Relaxed crystal structures

CsF3 (R-3m), relaxed in r2SCAN:
{"group": "R-3m", "cell": {"a": 5.35, "c": 9.328}, "sites": [["Cs", "3a", 0, 0, 0], ["F", "3b", 0, 0, 0.5], ["F", "6c", 0, 0, 0.3158]]}

CsClF2 (R-3m), relaxed in r2SCAN:
{"group": "R-3m", "cell": {"a": 5.557, "c": 9.851}, "sites": [["Cs", "3a", 0, 0, 0], ["Cl", "3b", 0, 0, 0.5], ["F", "6c", 0, 0, 0.3106]]}

CsCl2F (R3m), relaxed in r2SCAN:
{"group": "R3m", "cell": {"a": 6.035, "c": 10.612}, "sites": [["Cs", "3a", 0, 0, 0], ["F", "3a", 0, 0, 0.2756], ["Cl", "3a", 0, 0, 0.4579], ["Cl", "3a", 0, 0, 0.6675]]}

CsKrF3 (Cmmm), relaxed in r2SCAN:
{"group": "Cmmm", "cell": {"a": 5.836, "b": 6.333, "c": 6.027}, "sites": [["Cs", "2b", 0.5, 0, 0], ["F", "2a", 0, 0, 0], ["Kr", "2d", 0, 0, 0.5], ["F", "4j", 0, 0.3004, 0.5]]}

CsCl2F (Pnma), relaxed in r2SCAN:
{"group": "Pnma", "cell": {"a": 9.099, "b": 6.128, "c": 8.123}, "sites": [["Cs", "4c", 0.8416, 0.25, 0.4083], ["F", "4c", 0.1688, 0.25, 0.4094], ["Cl", "4c", 0.3524, 0.25, 0.5514], ["Cl", "4c", 0.5453, 0.25, 0.707]]}

LiAgF4 (C2/c), relaxed in r2SCAN:
{"group": "I2/c", "cell": {"a": 4.87, "b": 5.887, "c": 10.036, "beta": 93.82}, "sites": [["Li", "4e", 0, 0.0805, 0.25], ["Ag", "4b", 0, 0.5, 0], ["F", "8f", 0.2927, 0.6156, 0.1197], ["F", "8f", 0.8163, 0.3534, 0.1413]]}

Ag2CuF8 (P21/c), relaxed in r2SCAN:
{"group": "P2_1/c", "cell": {"a": 5.034, "b": 5.724, "c": 10.868, "beta": 110.46}, "sites": [["Cu", "2a", 0, 0, 0], ["Ag", "4e", 0.7312, 0.1089, 0.2455], ["F", "4e", 0.4101, -0.0144, 0.1009], ["F", "4e", 0.9449, 0.2076, 0.129], ["F", "4e", 0.0465, 0.2463, 0.3962], ["F", "4e", 0.5356, -0.0046, 0.3553]]}

Ag2MgF8 (P21/c), relaxed in r2SCAN:
{"group": "P2_1/c", "cell": {"a": 4.92, "b": 5.848, "c": 11.091, "beta": 112.94}, "sites": [["Mg", "2a", 0, 0, 0], ["Ag", "4e", 0.7412, 0.0944, 0.2497], ["F", "4e", 0.4278, -0.037, 0.1004], ["F", "4e", 0.9561, 0.1944, 0.1425], ["F", "4e", 0.0492, 0.2298, 0.401], ["F", "4e", 0.539, -0.0175, 0.3513]]}

Ag2MgF8 (P21/c), relaxed in r2SCAN:
{"group": "P2_1/c", "cell": {"a": 5.469, "b": 5.187, "c": 10.904, "beta": 108.99}, "sites": [["Ag", "4e", 0.3608, 0.2229, 0.3262], ["Mg", "2a", 0, 0, 0], ["F", "4e", 0.06, 0.1382, 0.1795], ["F", "4e", 0.1584, 0.2013, 0.4425], ["F", "4e", 0.3335, 0.6906, 0.5306], ["F", "4e", 0.439, 0.7308, 0.2872]]}

Ag2MgF8 (P4/mcc), relaxed in r2SCAN:
{"group": "P4/mcc", "cell": {"a": 5.453, "c": 9.85}, "sites": [["Mg", "2a", 0, 0, 0.25], ["Ag", "4e", 0, 0.5, 0], ["F", "16n", 0.1542, 0.2941, 0.1341]]}
